Relaxed structures: amorphous Zn70In22Ge8 oxide

A learned potential made each cell by melting and quenching, and DFT then relaxed it at 0 K.

A cell of the glass, with its volume free (Ge4In10O55Zn32), relaxed in r2SCAN+rVV10:
101
Lattice="10.7292 0 0 0 10.7292 0 0 0 10.7292" pbc="T T T"
O 2.124 1.549 0.039
In 2.071 8.226 0.02
Zn 9.483 9.139 0.102
Zn 5.264 9.197 0.174
Zn 5.257 6.353 0.43
Zn 2.967 4.97 0.558
O 0.558 9.43 0.632
O 5.407 1.622 0.869
In 0.661 3.013 0.861
O 7.73 4.194 1.026
Zn 6.031 3.408 1.197
Zn 8.922 5.738 1.168
Zn 1.456 0.148 1.343
Zn 3.573 1.913 1.355
O 8.405 10.072 1.438
O 9.486 7.551 1.541
Zn 6.827 0.501 1.604
O 2.667 3.612 1.934
O 5.734 9.544 2.004
O 10.303 4.44 2.088
O 1.69 7.429 2.102
O 4.581 6.376 2.333
In 7.458 8.325 2.295
O 0.424 1.519 2.413
O 3.123 0.355 2.498
Zn 8.656 3.504 2.61
Zn 9.499 0.438 2.745
O 7.817 1.759 2.697
O 7.353 6.25 2.684
Ge 0.084 7.917 2.719
O 5.416 3.866 3.124
Ge 5.853 5.603 3.284
O 10.677 9.529 3.348
Zn 3.155 7.25 3.419
Zn 4.612 10.239 3.466
Zn 0.55 5.058 3.617
Zn 1.87 1.109 3.737
Zn 3.361 3.993 3.754
Zn 6.549 2.448 4.136
O 10.433 6.826 4.095
O 2.344 5.61 4.336
O 7.387 8.553 4.401
O 8.01 3.847 4.504
O 3.969 8.678 4.528
O 5.743 0.711 4.659
O 9.321 0.677 4.764
O 3.181 2.516 4.983
O 5.571 5.93 4.986
Zn 9.263 2.492 5.055
O 0.253 3.587 5.141
Zn 0.048 9.839 5.3
O 1.537 0.322 5.421
Zn 8.893 7.457 5.455
In 7.733 10.354 5.534
In 5.623 7.974 5.794
Zn 1.588 6.54 5.852
Zn 1.559 2.188 6.021
Zn 2.812 9.417 6.068
In 7.069 5.019 6.204
O 1.255 8.313 6.243
In 4.602 1.625 6.284
O 6.213 2.993 6.269
O 9.145 5.668 6.334
O 9.371 9.083 6.382
Ge 10.318 4.442 6.588
O 7.236 7.127 6.855
O 6.287 9.743 6.872
O 3.619 0.067 7.262
O 9.389 3.101 7.271
O 4.092 7.958 7.311
O 0.963 5.205 7.351
Zn 7.466 2.315 7.545
O 8.409 0.691 7.641
O 1.411 2.247 7.914
Zn 0.034 8.676 7.884
O 3.745 4.857 8.165
O 6.421 5.153 8.265
Zn 4.802 9.507 8.254
Zn 7.707 9.766 8.353
In 10.21 1.387 8.486
O 4.431 2.344 8.505
Zn 2.16 3.879 8.521
Zn 3.234 6.728 8.473
O 0.611 10.409 8.585
Ge 5.196 4.005 8.884
In 7.64 6.835 8.922
In 2.464 0.572 8.958
O 1.252 7.414 8.984
O 8.976 8.513 9.106
O 6.804 2.872 9.292
Zn 0.225 5.861 9.36
O 6.189 10.235 9.534
Zn 5.688 1.308 9.678
O 9.116 5.555 9.783
Zn 8.456 3.652 10.027
O 3.515 9.633 10.02
O 1.37 4.508 10.221
O 9.854 2.362 10.267
O 3.459 6.712 10.49
O 4.9 4.422 10.641
O 6.604 7.57 10.693

A cell of the glass, with its volume free (Ge3In10O53Zn32), relaxed in r2SCAN+rVV10:
98
Lattice="10.7473 0 0 0 10.7473 0 0 0 10.7473" pbc="T T T"
O 3.404 0.916 0.118
O 1.009 3.008 0.184
O 5.392 7.097 0.302
O 6.086 10.357 0.437
Zn 10.592 1.454 0.623
Zn 7.698 3.106 0.672
O 2.53 5.276 0.783
O 8.692 1.446 0.865
O 5.779 2.291 1.092
In 7.021 8.078 1.226
Zn 4.349 5.917 1.381
Ge 1.725 3.906 1.49
Zn 1.949 7.281 1.522
O 1.727 9.284 1.528
O 8.485 9.536 1.57
O 10.671 7.092 1.677
Zn 2.395 0.388 1.865
In 10.45 9.267 1.985
O 8.451 3.772 2.336
O 7.622 6.415 2.43
Zn 5.954 10.647 2.416
O 0.499 0.807 2.487
O 2.679 2.804 2.487
Zn 4.639 2.716 2.566
O 0.518 4.348 2.734
O 4.995 4.654 2.739
In 9.58 5.64 2.684
Zn 8.396 1.673 2.836
O 3.448 7.102 2.812
O 4 10.617 2.782
Zn 6.867 4.688 3.094
O 6.232 8.751 3.063
Zn 4.26 8.717 3.394
Zn 0.242 2.597 3.469
O 6.848 0.947 3.758
Zn 4.129 5.862 4.165
Zn 7.262 7.391 4.225
O 10.162 9.293 4.235
O 9.453 1.828 4.458
O 4.378 2.11 4.486
Zn 2.793 3.203 4.549
O 9.214 6.618 4.618
Zn 3.657 0.296 4.687
O 7.396 3.989 4.876
In 0.214 0.359 4.978
Zn 6.715 10.122 5.017
O 5.725 6.415 5.14
O 1.274 2.255 5.152
O 4.755 9.527 5.229
O 2.916 4.92 5.334
In 6.203 2.335 5.404
Ge 10.158 7.908 5.366
O 1.083 7.337 5.477
Zn 9.1 3.367 5.63
O 2.089 10.276 5.551
O 7.371 8.527 5.881
Zn 1.169 5.597 6.228
Zn 6.805 5.243 6.273
Zn 5.295 8.012 6.311
O 6.827 0.709 6.547
Zn 2.323 8.483 6.497
O 10.451 4.349 6.55
O 5.536 3.734 6.913
O 10.461 0.66 7.011
Zn 1.066 3.048 7.041
O 3.653 7.214 7.115
O 9.883 8.343 7.081
Zn 2.261 0.411 7.301
In 3.869 4.962 7.27
Zn 8.609 1.081 7.355
O 8.348 2.978 7.506
O 7.735 6.007 7.757
O 2.524 2.145 7.874
O 1.927 4.89 7.946
In 7.922 8.152 7.917
Zn 6.168 10.544 8.146
O 1.975 9.49 8.213
Zn 9.288 4.633 8.276
O 5.76 8.68 8.269
Zn 6.568 3.017 8.424
In 10.538 9.933 8.486
O 8.267 10.287 8.731
O 4.761 5.55 9.031
O 5.645 1.403 9.082
In 4.153 7.593 9.192
Zn 1.51 5.714 9.626
Zn 2.111 1.881 9.709
O 10.339 5.454 9.657
In 6.68 5.884 9.682
O 7.417 4.018 9.848
O 0.724 0.506 9.948
O 7.95 7.508 10.08
O 2.378 7.461 10.208
O 10.443 8.877 10.264
Zn 1.687 9.357 10.28
Zn 9.882 7.087 10.442
Ge 5.145 1.059 10.731
Zn 8.158 10.528 10.677

A cell of the glass, with its volume free (Ge4In10O55Zn32), relaxed in r2SCAN+rVV10:
101
Lattice="10.8409 0 0 0 10.8409 0 0 0 10.8409" pbc="T T T"
Zn 7.15 6.284 0.01
O 5.036 8.922 0.011
O 1.709 9.097 0.198
Zn 2.988 1.649 0.331
O 8.476 4.883 0.272
Zn 6.846 9.535 0.384
O 8.047 7.936 0.549
Zn 10.462 2.5 0.838
In 1.981 4.938 0.92
O 5.579 5.437 0.922
O 0.575 6.641 0.913
Zn 3.504 9.406 1.082
Zn 4.697 7.135 1.237
Zn 9.972 5.429 1.449
O 6.186 2.611 1.459
O 3.359 0.406 1.708
O 6.737 10.824 1.794
O 0.446 3.931 1.872
Zn 1.341 8.026 1.93
Zn 5.111 1.043 2.206
Zn 7.726 1.526 2.273
O 9.239 2.54 2.448
Zn 5.302 4.171 2.355
Zn 8.06 7.547 2.53
O 3.334 7.982 2.471
O 3.318 4.8 2.553
O 6.163 7.872 2.635
Zn 1.948 0.143 2.952
O 9.08 6.019 3.071
O 0.865 9.453 3.118
Zn 8.474 4.181 3.489
Zn 6.796 9.904 3.505
O 4.613 2.296 3.685
O 8.544 9.111 3.747
Zn 10.751 2.594 3.772
O 6.613 4.112 3.941
O 1.548 1.571 4.07
Ge 2.7 5.404 4.064
O 1.324 6.524 4.069
O 5.043 10.097 4.23
Zn 10.158 10.052 4.223
O 7.164 1.307 4.345
In 4.882 7.952 4.256
Zn 10.326 5.984 4.643
Ge 6.046 2.617 4.677
Zn 1.622 8.39 4.688
O 4.114 6.111 4.84
Zn 3.107 2.292 4.88
O 9.948 4.064 4.865
O 10.069 1.032 4.964
O 2.502 4.1 5.252
Zn 8.153 8.263 5.501
O 3.296 8.656 5.735
Zn 8.351 0.847 5.798
O 0.639 9.629 5.773
O 6.352 7.81 5.923
Zn 4.36 10.469 5.948
O 9.783 7.279 5.963
In 0.949 0.825 6.256
O 5.464 2.81 6.319
O 3.112 1.06 6.466
In 4.049 4.797 6.563
O 8.563 9.944 6.631
Zn 9.788 3.418 6.661
O 6.064 5.298 6.822
Zn 10.343 9.027 7.196
O 8.277 2.134 7.271
Ge 3.198 7.831 7.295
O 0.495 2.529 7.428
O 2.612 6.219 7.409
Ge 6.254 6.895 7.603
Zn 7.063 3.791 7.713
Zn 9.338 6.5 7.656
O 5.416 10.643 7.668
Zn 7.099 9.71 7.849
O 8.885 4.697 7.891
O 4.811 7.931 8.018
In 4.645 1.756 8.093
O 3.554 3.607 8.197
O 7.742 7.742 8.163
O 10.821 10.744 8.228
O 2.376 8.818 8.493
In 9.124 0.981 8.807
O 10.454 7.758 8.795
In 1.648 3.215 8.995
O 6.137 6.015 9.231
Zn 4.459 9.642 9.169
O 6.03 3.057 9.256
O 3.462 0.581 9.509
Zn 9.636 4.373 9.644
O 8.005 10.205 9.615
In 1.491 10.547 9.6
O 0.672 4.883 9.71
In 1.412 7.157 9.773
Zn 8.951 8.427 9.785
In 4.63 4.729 9.915
O 9.095 2.448 10.243
O 1.028 1.63 10.513
O 3.176 6.28 10.561
Zn 7.292 3.175 10.821
O 3.127 3.461 10.772

A cell of the glass, with its volume free (Ge4In10O55Zn32), relaxed in r2SCAN+rVV10:
101
Lattice="10.7969 0 0 0 10.7969 0 0 0 10.7969" pbc="T T T"
O 1.673 5.978 0.044
O 9.738 4.882 0.052
Zn 9.243 9.192 0.275
O 2.384 9.754 0.282
O 3.227 2.458 0.358
Zn 5.085 2.328 0.731
In 9.929 1.883 0.842
O 6.984 6.558 0.792
O 10.558 10.619 0.841
O 6.405 3.781 1.024
Zn 8.076 4.937 1.021
In 5.099 5.459 0.958
O 3.956 7.232 0.998
O 10.299 7.64 0.96
O 5.069 9.559 1.447
Zn 6.561 0.067 1.563
O 7.929 9.439 1.735
Zn 2.272 6.243 1.849
Zn 2.431 3.229 1.905
O 8.339 1.368 2.113
O 0.51 2.746 2.14
In 1.364 9.584 2.09
O 3.556 4.799 2.267
Zn 7.207 7.763 2.278
Ge 4.322 8.345 2.484
O 5.512 1.491 2.569
O 8.609 4.364 2.858
Zn 10.049 7.241 2.885
In 7.077 2.825 3.043
O 2.575 7.958 2.997
O 0.65 5.873 3.081
O 5.54 7.212 3.214
In 9.038 10.449 3.2
Zn 10.505 4.161 3.292
O 2.352 0.123 3.356
O 10.621 9.036 3.42
Zn 4.027 1.201 3.779
Zn 1.121 1.584 3.751
O 8.362 7.185 3.852
O 2.749 2.781 3.975
O 4.601 9.488 3.994
Zn 4.09 4.457 4.129
O 5.991 4.269 4.181
Zn 7.574 5.461 4.207
O 10.33 0.715 4.446
O 7.571 9.857 4.614
In 1.595 6.776 4.749
Zn 5.957 8.411 4.763
Zn 2.994 9.769 4.964
O 7.673 2.208 5.109
O 0.058 3.409 5.148
O 2.819 5.221 5.439
Zn 8.593 8.237 5.49
O 4.819 1.533 5.597
Zn 9.527 2.012 5.634
Zn 0.279 10.083 5.551
In 6.582 0.518 5.677
O 1.63 8.61 5.71
Zn 1.956 3.297 5.761
Zn 6.512 3.592 6.095
O 8.043 4.995 6.064
O 0.03 6.427 6.085
O 1.826 0.582 6.201
Zn 9.951 4.788 6.246
O 6.727 8.023 6.446
O 9.806 9.051 6.692
O 3.95 9.652 6.826
O 5.341 5.041 6.926
Zn 6.876 6.24 7.025
O 9.571 1.061 7.394
Zn 4.38 2.069 7.398
In 3.413 5.334 7.538
Ge 2.59 10.516 7.525
O 2.772 3.287 7.616
In 0.639 7.8 7.568
O 6.845 10.703 7.645
Zn 5.606 9.121 7.698
Zn 8.677 9.975 7.938
O 6.138 2.72 8.039
O 10.044 3.834 8.02
O 2.502 7.006 8.202
O 1.289 9.699 8.419
Ge 9.957 2.208 8.644
O 3.427 0.748 8.751
Zn 5.913 4.449 8.872
Zn 9.054 5.225 8.919
O 7.292 5.881 8.913
O 10.304 6.8 9.042
Zn 6.955 1.292 9.094
Zn 2.469 2.549 9.435
O 5.103 8.428 9.418
O 8.203 9.047 9.535
O 0.579 1.824 9.684
O 4.39 5.253 9.726
O 8.7 2.017 9.892
Zn 3.423 7.125 9.89
Zn 6.917 7.624 9.893
Zn 1.005 10.644 10.074
In 4.307 10.154 10.393
O 5.869 0.773 10.587
Ge 10.795 6.328 10.667

A cell of the glass, with its volume free (Ge3In10O53Zn32), relaxed in r2SCAN+rVV10:
98
Lattice="10.7065 0 0 0 10.7065 0 0 0 10.7065" pbc="T T T"
O 8.249 9.749 0.042
Zn 4.829 1.154 0.084
In 1.65 1.564 0.471
In 2.994 4.59 0.642
Zn 2.329 9 0.625
O 3.161 0.179 0.685
O 6.496 2.056 0.793
O 9.882 6.756 0.758
In 8.425 0.815 1.047
O 8.978 3.957 1.258
Zn 9.148 8.603 1.287
O 10.598 1.211 1.647
In 5.645 8.1 1.647
O 0.598 8.973 1.678
O 2.28 3.063 1.832
Zn 8.236 5.703 1.785
Zn 0.584 7.055 2.067
O 3.525 8.439 2.104
O 2.044 5.81 2.176
O 7.599 7.517 2.23
O 5.716 10.151 2.164
Zn 9.789 2.82 2.534
Zn 6.578 2.871 2.624
Zn 3.84 10.351 2.557
O 5.049 6.328 2.791
O 8.913 9.843 2.915
O 8.125 1.755 3.05
In 0.314 10.464 3.204
Zn 1.385 4.403 3.276
Zn 3.235 6.968 3.308
Zn 3.313 2.322 3.444
O 7.403 4.845 3.446
Zn 7.079 10.597 3.374
O 2.511 0.551 3.587
O 5.093 2.791 3.743
O 10.049 6.811 3.698
Zn 8.471 8.139 3.956
O 10.443 3.738 4.105
Ge 6.137 5.905 4.099
Zn 9.141 5.145 4.436
O 2.397 3.544 4.686
O 1.04 9.356 4.88
O 10.332 0.979 4.973
O 2.418 6.617 4.994
O 6.832 7.249 5.047
Zn 0.59 7.467 4.999
O 6.67 0.442 5.131
In 8.396 1.647 5.33
O 5.166 5.239 5.406
Zn 2.59 10.585 5.444
Zn 5.489 3.116 5.594
In 0.774 2.658 5.79
O 7.391 3.336 5.817
O 8.882 8.913 5.786
In 3.17 4.889 6.139
Zn 10.464 10.045 6.206
O 9.234 5.643 6.298
O 3.758 9.404 6.415
Zn 7.245 9.957 6.443
Zn 2.651 7.888 6.618
O 2.039 1.243 6.677
Zn 5.521 6.872 6.752
In 8.267 7.389 7.034
O 0.755 7.581 7.047
O 4.268 3.273 7.139
O 1.397 4.277 7.156
O 9.858 2.653 7.276
Zn 0.218 5.769 7.277
O 8.265 0.693 7.413
In 8.141 4.201 7.516
O 3.766 6.503 7.498
O 6.482 8.68 7.648
O 6.904 5.974 7.854
Zn 4.742 9.863 7.873
Zn 2.915 2.042 8.097
O 10.613 10.378 8.111
Ge 9.868 1.255 8.457
Zn 7.002 1.407 8.702
Zn 0.404 8.606 8.778
O 6.776 3.32 8.885
Zn 4.878 3.798 8.917
O 9.752 4.909 8.898
O 9.296 7.653 8.9
Zn 0.778 3.86 9.057
O 5.575 0.206 9.182
O 0.726 1.965 9.342
Zn 2.931 6.606 9.26
Zn 6.045 6.367 9.596
O 2.105 8.318 9.584
Zn 6.835 9.276 9.604
O 8.764 1.682 9.815
O 3.531 2.528 9.883
O 1.657 5.277 9.947
Ge 9.219 6.226 9.946
O 4.472 5.313 10.101
O 5.517 8.052 10.303
O 7.622 5.685 10.514
Zn 7.722 3.489 10.601

A cell of the glass, with its volume free (Ge4In10O55Zn32), relaxed in r2SCAN+rVV10:
101
Lattice="10.7838 0 0 0 10.7838 0 0 0 10.7838" pbc="T T T"
In 9.154 7.778 0.079
Zn 1.377 9.675 0.15
Zn 7.868 1.38 0.221
O 10.042 5.445 0.202
O 6.079 2.298 0.29
O 7.199 7.304 0.43
O 0.309 8.145 0.513
Zn 2.698 4.353 0.948
O 5.159 9.93 0.859
Zn 3.736 7.588 0.975
O 3.418 1.603 1.06
Zn 10.011 3.659 1.226
Zn 6.327 5.497 1.248
Zn 0.59 6.398 1.308
Ge 4.869 2.566 1.513
O 4.635 4.31 1.648
O 1.117 3.433 1.723
O 2.459 6.173 1.725
O 2.643 9.068 1.667
O 8.585 9.273 1.685
Zn 1.341 1.475 1.755
In 6.491 8.737 1.873
O 8.043 1.183 2.106
O 5.233 6.976 2.246
Zn 3.884 10.554 2.161
O 0.009 0.33 2.604
Ge 9.127 10.674 2.614
O 7.373 4.929 2.842
Zn 1.91 7.958 3.049
O 5.054 1.927 3.133
O 9.692 3.331 3.203
O 10.743 6.059 3.261
O 2.51 0.548 3.416
In 4.076 5.716 3.516
O 6.003 9.978 3.518
Zn 6.726 1.012 3.624
O 2.851 4.098 3.733
In 0.779 4.203 3.762
Ge 8.173 3.818 3.948
O 0.31 8.627 3.958
O 8.373 7.564 4.194
Zn 0.965 10.446 4.186
In 3.282 2.189 4.322
O 8.672 10.59 4.343
Zn 6.927 6.223 4.373
Ge 10.086 7.259 4.411
O 2.796 7.126 4.56
O 7.278 2.515 4.748
O 5.44 5.017 5.032
In 7.186 9.216 5.098
O 5.825 7.674 5.234
O 8.477 4.777 5.434
O 1.309 3.19 5.548
Zn 4.038 8.348 5.518
O 0.591 0.127 6.013
Zn 5.789 3.328 5.959
Zn 9.406 0.041 6.133
O 10.469 6.747 6.064
O 4.097 2.243 6.184
Zn 1.82 6.803 6.516
Zn 0.319 1.987 6.559
O 3.599 9.885 6.603
O 6.582 10.669 6.591
Zn 5.397 6.126 6.726
O 8.757 9.139 6.818
Zn 8.557 3.415 6.903
Zn 4.797 0.544 6.994
O 3.733 7.046 7.122
In 2.629 3.579 7.235
Zn 8.72 6.173 7.201
Zn 1.804 10.234 7.341
O 9.401 1.623 7.409
Zn 10.348 8.346 7.52
O 6.807 2.88 7.631
O 4.476 4.501 7.725
O 6.961 6.784 7.702
O 1.413 8.353 7.664
Zn 7.472 1.045 7.91
Zn 7.184 8.922 7.882
O 1.636 5.34 8.009
O 1.439 2.094 8.227
O 9.39 4.579 8.189
In 3.649 8.56 8.533
O 4.706 1.258 8.874
O 9.564 7.238 8.884
Zn 3.312 5.546 9.047
Zn 0.034 5.656 9.048
O 5.671 8.913 8.962
In 5.437 3.323 9.234
O 2.539 10.123 9.342
Zn 10.531 1.862 9.39
Zn 6.153 6.91 9.541
O 7.636 0.139 9.576
In 2.785 1.435 9.791
Zn 8.396 4.458 9.837
O 3.275 3.667 9.969
O 4.105 6.976 9.986
Zn 5.701 10.63 9.964
O 6.568 4.928 10.125
O 9.204 2.747 10.493
O 0.876 0.867 10.704
